Relaxed crystal structures

Cu2InBSe4 (I-4), relaxed in r2SCANh:
{"group": "I-4", "cell": {"a": 5.519, "c": 10.787}, "sites": [["Cu", "2a", 0, 0, 0], ["Cu", "2c", 0, 0.5, 0.25], ["In", "2b", 0, 0, 0.5], ["B", "2d", 0, 0.5, 0.75], ["Se", "8g", 0.2061, 0.2637, 0.8579]]}

Ag2InBSe4 (I-4), relaxed in r2SCANh:
{"group": "I-4", "cell": {"a": 5.928, "c": 10.652}, "sites": [["Ag", "2a", 0, 0, 0], ["Ag", "2c", 0, 0.5, 0.25], ["In", "2b", 0, 0, 0.5], ["B", "2d", 0, 0.5, 0.75], ["Se", "8g", 0.2077, 0.2954, 0.8576]]}

Cu2B2Se3S (C2), relaxed in r2SCANh:
{"group": "C2", "cell": {"a": 10.7, "b": 5.269, "c": 5.174, "beta": 117.95}, "sites": [["Cu", "4c", 0.117, 0, 0.8542], ["B", "4c", 0.1215, 0.4782, 0.3816], ["Se", "2a", 0, 0.6831, 0], ["Se", "4c", 0.2496, 0.2331, 0.2948], ["S", "2b", 0, 0.2915, 0.5]]}

AgBSe2 (I-42d), relaxed in r2SCANh:
{"group": "I-42d", "cell": {"a": 5.786, "c": 9.102}, "sites": [["Ag", "4a", 0, 0, 0], ["B", "4b", 0, 0, 0.5], ["Se", "8d", 0.3312, 0.25, 0.125]]}

Cu2InBSe4 (I-42m), relaxed in r2SCANh:
{"group": "I-42m", "cell": {"a": 5.506, "c": 10.724}, "sites": [["B", "2a", 0, 0, 0], ["In", "2b", 0, 0, 0.5], ["Cu", "4d", 0, 0.5, 0.25], ["Se", "8i", 0.2078, 0.2078, 0.1226]]}
